Relaxed structures from a DFT study of the asymmetric 21.8° grain boundary (1 -5 3)/(1 -17 5) (Σ21) in L12 Al3Sc

They can include metastable forms and reference structures, such as a clean host or a free molecule. Learned potentials proposed many of the starting structures, and made any amorphous part.

A form of the boundary (387 Al and 129 Sc atoms), relaxed in r2SCAN:
516
Lattice="15.2907 0 0.0034 7.6453 19.3845 0.0191 -5.7108 5.624 30.3925" pbc="T T T"
Al 7.11 1.946 0.349
Al 10.923 11.618 0.321
Sc 18.56 11.618 0.329
Al 7.079 14.844 0.317
Al 14.734 14.852 0.328
Sc 10.927 18.095 0.322
Al 18.563 18.074 0.338
Al 14.757 1.944 0.357
Al 3.288 5.189 0.383
Sc 10.926 5.187 0.392
Al 7.104 8.397 0.36
Al 14.748 8.412 0.371
Al 9.832 2.595 1.033
Al 5.99 12.267 1.017
Al 13.644 12.27 1.022
Al 9.823 15.493 0.99
Sc 17.462 15.491 1.029
Al 13.664 18.737 1.035
Al 21.3 18.719 1.028
Sc 2.2 2.597 1.059
Al 6.015 5.833 1.067
Al 13.665 5.826 1.067
Sc 9.829 9.046 1.055
Al 17.478 9.048 1.068
Al 4.938 3.247 1.72
Al 12.57 3.228 1.737
Al 12.558 9.69 1.745
Sc 8.728 12.897 1.698
Al 16.369 12.92 1.721
Al 12.569 16.146 1.703
Al 20.2 16.129 1.705
Al 8.741 19.381 1.702
Sc 16.394 19.368 1.727
Al 8.753 6.477 1.782
Sc 16.39 6.48 1.78
Al 4.892 9.687 1.761
Al 3.843 0.637 2.404
Al 11.492 0.625 2.387
Sc 7.666 3.89 2.433
Al 15.318 3.877 2.444
Al 7.635 10.326 2.436
Al 11.473 13.56 2.371
Al 19.092 13.56 2.409
Sc 7.64 16.782 2.404
Al 15.279 16.79 2.428
Al 3.81 7.131 2.508
Al 11.461 7.115 2.479
Sc 15.283 10.349 2.452
Al 10.399 17.437 3.031
Al 6.599 1.281 3.127
Sc 14.218 1.279 3.105
Al 14.188 7.769 3.138
Al 10.379 10.975 3.115
Al 18.003 10.988 3.118
Al 6.522 14.191 3.082
Sc 14.183 14.218 3.109
Al 18.018 17.406 3.091
Al 2.744 4.555 3.174
Al 10.384 4.562 3.165
Sc 6.551 7.761 3.157
Al 9.322 1.957 3.742
Al 9.266 14.819 3.709
Al 1.663 1.942 3.827
Sc 13.129 5.14 3.81
Al 5.458 5.19 3.814
Sc 5.427 11.638 3.825
Al 13.089 11.642 3.808
Al 16.892 14.878 3.831
Sc 13.11 18.091 3.804
Al 20.78 18.058 3.823
Al 9.294 8.403 3.911
Al 16.925 8.419 3.904
Sc 4.403 2.577 4.399
Al 8.217 18.738 4.432
Al 12.031 2.55 4.481
Al 15.874 5.86 4.541
Al 8.168 12.262 4.47
Al 15.768 12.331 4.498
Al 12.057 15.518 4.465
Sc 19.646 15.488 4.493
Al 8.24 5.86 4.61
Sc 11.996 9.03 4.56
Al 4.32 9.063 4.635
Al 15.83 18.643 4.573
Sc 10.928 12.979 5.109
Sc 18.586 19.332 5.057
Al 7.17 3.227 5.174
Al 14.819 3.189 5.208
Al 7.056 9.693 5.196
Al 18.529 12.963 5.188
Al 7.052 16.082 5.156
Al 10.973 19.354 5.176
Al 14.678 9.724 5.266
Al 10.932 6.474 5.361
Al 14.676 16.208 5.41
Sc 3.235 6.512 5.478
Sc 9.839 16.703 5.638
Al 13.628 7.039 5.839
Sc 9.852 3.898 5.928
Al 6.031 7.063 5.889
Al 9.818 10.434 5.913
Sc 17.34 10.477 5.871
Al 5.928 13.588 5.94
Al 17.446 16.746 5.869
Al 21.311 20.01 5.925
Al 2.241 3.852 5.973
Al 13.61 13.621 5.959
Al 13.671 20.015 5.954
Al 8.737 1.253 6.288
Al 8.679 14.166 6.43
Al 12.66 4.338 6.482
Al 5.053 4.383 6.459
Al 4.753 11.021 6.624
Al 12.518 11.036 6.58
Sc 16.348 14.15 6.6
Sc 8.817 20.592 6.628
Al 12.583 17.571 6.729
Sc 8.682 7.979 6.846
Al 20.095 17.551 6.784
Al 16.223 8.043 6.889
Al 7.743 17.87 7.027
Al 11.323 1.759 7.133
Al 3.888 1.989 7.071
Sc 15.371 5.258 7.218
Sc 7.454 11.611 7.199
Al 14.991 11.743 7.343
Al 19.135 14.836 7.335
Al 11.701 14.999 7.367
Al 7.851 5.313 7.464
Al 13.591 8.832 7.724
Al 6.128 8.939 7.847
Al 10.244 18.444 7.779
Sc 7.121 2.621 8.012
Al -0.741 2.667 7.998
Al 17.993 12.169 8.036
Al 10.809 12.397 7.968
Sc 17.465 18.712 7.963
Sc 6.59 15.584 8.072
Al 10.805 9.44 8.331
Al 12.882 6.113 8.418
Sc 3.288 9.233 8.421
Al 9.417 15.867 8.364
Sc 5.32 6.187 8.467
Al 17.001 16.001 8.522
Al 14.664 19.176 8.493
Al 6.745 19.408 8.653
Al 2.489 6.536 8.769
Al 10.258 6.587 8.83
Sc 14.165 16.353 8.824
Al 12.227 3.403 8.954
Al 5.536 13.211 9.029
Al 8.586 13.321 8.963
Al 4.76 3.391 9.094
Al 15.903 10.059 9.082
Al 13.69 13.543 9.132
Sc 1.968 3.777 9.26
Al 9.579 3.898 9.292
Al 8.199 10.004 9.293
Sc 11.978 19.869 9.326
Al 19.522 19.939 9.376
Al 19.279 17.039 9.459
Al 7.625 7.324 9.652
Sc 15.147 7.345 9.672
Sc 13.005 10.799 9.706
Al 11.483 17.03 9.708
Al 5.405 10.711 9.782
Al 9.145 20.48 9.857
Al 16.747 20.565 9.923
Al 3.097 14.147 9.987
Al -0.742 4.572 10.072
Al 6.962 4.578 10.161
Sc 10.966 14.248 10.199
Al 12.435 8.024 10.322
Sc 8.632 17.753 10.28
Al 4.841 8.026 10.411
Al 16.26 17.744 10.37
Al 10.266 11.44 10.538
Al 2.63 11.364 10.552
Al 14.082 21.138 10.644
Al 15.743 14.8 10.674
Sc 6.376 21.163 10.721
Al 4.135 5.247 10.859
Sc 11.807 5.248 10.927
Al 8.126 15.002 10.873
Al 2.093 8.571 10.981
Al 13.588 18.306 11.047
Sc 9.766 8.622 11.08
Al 15.238 12.082 11.115
Al 5.874 18.295 11.074
Sc 7.483 12.118 11.228
Al 3.63 2.402 11.327
Al 11.291 2.413 11.366
Sc 5.368 15.468 11.44
Al 1.474 5.798 11.457
Al 9.128 5.853 11.494
Al 13.092 15.52 11.462
Al 7.007 9.288 11.731
Al 14.633 9.319 11.68
Al 10.807 18.966 11.756
Sc 18.431 18.966 11.768
Al 0.952 3.055 11.925
Al 4.766 12.697 11.882
Al 12.529 12.7 11.912
Sc 8.587 3.063 11.996
Al 17.925 16.148 12.094
Sc 6.415 6.503 12.209
Al 14.06 6.506 12.196
Al 10.288 16.203 12.185
Sc 4.245 9.92 12.415
Al 11.922 9.967 12.391
Al 8.084 19.612 12.426
Al 15.714 19.638 12.452
Sc 2.073 13.36 12.632
Al 9.734 13.365 12.648
Al -1.799 3.712 12.688
Al 5.851 3.696 12.664
Al 3.687 7.137 12.918
Al 11.339 7.17 12.92
Al 7.525 16.837 12.863
Sc 15.213 16.805 12.87
Al 1.509 10.578 13.079
Al 9.165 10.593 13.112
Sc 12.98 20.264 13.134
Al 5.32 20.243 13.162
Al 6.978 14.02 13.319
Al 14.658 14.011 13.324
Sc 3.123 4.341 13.371
Al 10.761 4.345 13.392
Sc 0.96 7.793 13.549
Al 8.608 7.799 13.597
Al 4.785 17.429 13.564
Al 12.468 17.457 13.569
Al 6.423 11.23 13.795
Sc 14.095 11.23 13.812
Al 10.251 20.909 13.816
Al 17.89 20.915 13.846
Al 0.412 4.997 14.032
Al 4.246 14.657 14.003
Sc 11.921 14.658 14.015
Al 8.052 4.993 14.058
Al 5.876 8.442 14.287
Al 13.53 8.451 14.265
Sc 9.721 18.108 14.271
Al 17.362 18.093 14.284
Al 3.691 11.862 14.492
Al 11.364 11.879 14.491
Sc 7.528 21.562 14.473
Al 15.166 21.565 14.513
Al 5.324 5.635 14.738
Sc 12.973 5.65 14.722
Al 9.174 15.306 14.722
Al 16.826 15.309 14.717
Al 6.984 18.743 14.943
Al 3.131 9.085 14.972
Sc 10.798 9.098 14.977
Al 14.635 18.743 14.967
Al 4.793 2.826 15.194
Al 12.439 2.826 15.198
Sc 8.616 12.518 15.194
Al 16.261 12.518 15.198
Al 2.597 6.292 15.422
Al 10.248 6.293 15.446
Sc 6.433 15.938 15.411
Al 14.101 15.951 15.417
Al 0.406 9.726 15.672
Al 8.058 9.729 15.667
Sc 4.258 19.385 15.666
Al 11.908 19.4 15.651
Al 2.066 3.471 15.876
Sc 9.704 3.474 15.916
Al 5.868 13.157 15.898
Al 13.541 13.174 15.897
Al -0.13 6.943 16.105
Sc 7.511 6.928 16.117
Al 3.702 16.585 16.123
Al 11.356 16.594 16.101
Al 9.18 20.043 16.331
Sc 5.311 10.377 16.374
Al 12.986 10.379 16.386
Al 16.82 20.039 16.357
Al -0.658 4.121 16.543
Al 6.981 4.127 16.572
Sc 3.137 13.806 16.577
Al 10.809 13.806 16.594
Al 4.764 7.579 16.82
Al 12.447 7.607 16.824
Al 8.624 17.237 16.792
Sc 16.272 17.243 16.84
Al 6.471 20.691 16.996
Sc 14.109 20.695 17.017
Al 2.573 11.025 17.064
Al 10.254 11.015 17.07
Al 11.912 4.793 17.227
Sc 4.252 4.771 17.255
Al 8.067 14.443 17.277
Al 15.723 14.458 17.31
Sc 2.018 8.23 17.519
Al 9.707 8.199 17.526
Al 5.893 17.865 17.468
Al 13.545 17.899 17.47
Al 7.498 11.671 17.741
Al 11.381 21.34 17.725
Al 19.031 21.324 17.701
Sc 15.159 11.676 17.757
Al 1.518 5.398 17.937
Al 9.148 5.424 17.963
Al 5.31 15.069 17.997
Sc 12.987 15.116 17.974
Al 6.943 8.833 18.204
Al 3.172 18.53 18.193
Sc 10.817 18.533 18.18
Al -0.693 8.888 18.294
Sc 8.645 21.973 18.393
Al 4.703 12.336 18.476
Al 12.466 12.339 18.507
Al 16.28 21.981 18.464
Sc -1.199 6.07 18.621
Al 6.425 6.069 18.633
Al 2.599 15.717 18.709
Al 10.225 15.748 18.658
Al 4.14 9.516 18.927
Sc 11.863 9.567 18.949
Al 8.104 19.183 18.895
Al 15.757 19.238 18.931
Al 5.941 22.623 19.023
Al 13.602 22.634 19.062
Sc 9.749 12.918 19.16
Al 3.644 6.73 19.341
Al 11.358 6.741 19.315
Al 1.994 12.954 19.274
Sc 7.466 16.414 19.308
Al 15.139 16.465 19.408
Al 9.106 10.034 19.516
Sc 5.425 19.787 19.462
Al 13.097 19.789 19.53
Al 3.149 3.898 19.744
Sc 10.856 3.873 19.668
Al 1.489 10.236 19.715
Al 14.602 13.672 19.837
Al 6.966 13.596 19.851
Al 0.972 7.291 20.019
Al 12.391 17.01 19.977
Sc 8.6 7.283 20.109
Al 4.797 17.011 20.066
Sc 6.266 10.787 20.19
Al 10.269 20.458 20.228
Al 17.974 20.464 20.317
Al 14.135 10.889 20.402
Al 0.485 4.471 20.466
Al 8.087 4.556 20.531
Al 11.827 14.325 20.607
Al 5.748 8.006 20.681
Sc 4.226 14.237 20.683
Sc 2.085 17.69 20.717
Al 9.607 17.711 20.736
Al -2.047 7.996 20.93
Al -2.29 5.097 21.013
Sc 5.254 5.167 21.063
Al 9.033 15.032 21.096
Al 7.653 21.137 21.097
Sc 15.264 21.259 21.129
Al 3.542 11.493 21.256
Al 1.329 14.976 21.306
Al 12.472 21.645 21.295
Al 8.646 11.715 21.426
Al 11.695 11.825 21.36
Al 5.005 21.633 21.434
Sc 3.067 8.683 21.565
Al 6.973 18.449 21.559
Al 14.743 18.499 21.619
Al 10.486 5.628 21.736
Al 2.568 5.859 21.895
Al 0.231 9.034 21.867
Sc 11.912 18.848 21.922
Al 7.815 9.169 22.025
Sc 13.944 15.803 21.967
Al 4.35 18.923 21.971
Al 6.427 15.596 22.058
Sc 10.642 9.452 22.316
Sc -0.233 6.324 22.426
Al 6.423 12.639 22.421
Al 14.53 12.867 22.356
Sc 10.111 22.415 22.376
Al 17.973 22.369 22.39
Al 11.104 16.097 22.542
Al 6.988 6.592 22.61
Al 3.641 16.204 22.665
Al 9.381 19.723 22.925
Al 5.531 10.037 23.021
Al 2.241 13.292 23.046
Al -1.903 10.2 23.054
Sc 9.777 13.425 23.19
Sc 1.861 19.778 23.17
Al 13.344 23.047 23.318
Al 5.909 23.277 23.256
Al 9.489 7.166 23.362
Al 1.009 16.993 23.5
Sc 8.55 17.057 23.543
Al -2.863 7.485 23.605
Al 4.649 7.465 23.66
Sc 8.415 4.444 23.76
Sc 0.884 10.886 23.788
Al 4.714 14 23.809
Al 12.479 14.015 23.764
Al 4.572 20.698 23.906
Al 12.178 20.653 23.93
Al 8.553 10.869 23.959
Al 8.495 23.783 24.101
Al 3.561 5.021 24.434
Al 3.622 11.415 24.43
Al 11.304 11.448 24.449
Al 14.991 21.184 24.416
Al -4.079 5.026 24.464
Al -0.214 8.289 24.519
Sc -0.108 14.559 24.518
Al 7.413 14.602 24.475
Al 3.604 17.996 24.549
Al 11.201 17.973 24.5
Sc 7.38 21.138 24.46
Sc 7.393 8.333 24.751
Sc 13.996 18.524 24.911
Al 2.556 8.828 24.979
Al 6.3 18.562 25.027
Al 2.554 15.312 25.123
Al 6.259 5.682 25.213
Al 10.179 8.954 25.232
Al -1.297 12.073 25.201
Al 10.176 15.343 25.193
Al 2.413 21.847 25.18
Al 10.062 21.809 25.215
Sc -1.354 5.704 25.331
Sc 6.304 12.057 25.279
Al 1.402 6.393 25.816
Sc 5.236 16.006 25.829
Al 12.912 15.973 25.753
Al 1.358 19.176 25.848
Al 8.992 19.176 25.779
Sc -2.414 9.547 25.896
Al 5.175 9.518 25.924
Al 1.464 12.705 25.891
Al 9.063 12.773 25.918
Al 5.201 22.486 25.908
Al 9.015 6.298 25.956
Sc 12.829 22.459 25.989
Al 0.307 16.617 26.485
Al 7.938 16.633 26.477
Sc 4.122 6.945 26.585
Al -3.549 6.977 26.565
Al 0.34 10.158 26.558
Al 4.143 13.394 26.581
Sc 11.804 13.398 26.564
Al 11.774 19.846 26.575
Sc 4.103 19.896 26.578
Al 7.91 23.079 26.646
Al 15.569 23.094 26.562
Al 7.966 10.216 26.68
Sc 10.681 17.275 27.232
Al 6.848 20.474 27.224
Al 14.488 20.481 27.215
Al -0.786 7.629 27.297
Sc 3.049 10.818 27.279
Al 10.71 10.845 27.307
Al -0.771 14.047 27.271
Al 6.852 14.061 27.274
Al 3.044 17.267 27.251
Sc 3.014 23.757 27.284
Al 10.633 23.754 27.262
Al 6.833 7.599 27.358
Sc 1.949 14.687 27.937
Al 5.77 17.921 27.91
Al 13.422 17.905 27.881
Al 1.914 21.159 27.945
Al 1.953 8.246 27.96
Sc 9.592 8.254 27.985
Al -1.86 11.476 27.98
Al 5.758 11.475 28.017
Al 9.597 14.71 27.952
Sc 9.566 21.145 27.956
Al 5.74 24.411 28.001
Al 13.389 24.399 27.985
Al 4.674 15.345 28.644
Al 12.34 15.349 28.628
Sc 0.842 18.556 28.609
Al 8.479 18.559 28.607
Sc 0.838 5.667 28.661
Al 8.491 5.655 28.686
Al -2.968 8.907 28.684
Al 4.662 8.89 28.686
Al 0.863 12.116 28.668
Sc 8.504 12.139 28.69
Al 4.662 21.808 28.651
Al 12.294 21.789 28.669
Al -0.246 15.988 29.321
Sc 7.403 15.99 29.334
Al 3.566 19.21 29.322
Al 11.217 19.203 29.322
Sc 15.032 22.439 29.33
Al -4.069 6.317 29.361
Al 3.568 6.299 29.354
Sc -0.23 9.545 29.359
Al 7.409 9.542 29.399
Al 3.588 12.766 29.367
Al 11.242 12.769 29.372
Al 7.4 22.441 29.356
Al 2.484 16.624 30.018
Al 10.128 16.639 30.028
Sc 6.306 19.849 29.997
Al 13.944 19.847 30.006
Al 2.475 23.092 30.031
Al 10.121 23.09 30.04
Sc 6.305 6.941 30.067
Al -1.331 6.962 30.051
Al 2.498 10.184 30.06
Al 10.153 10.192 30.072
Sc -1.328 13.418 30.059
Al 6.309 13.418 30.068
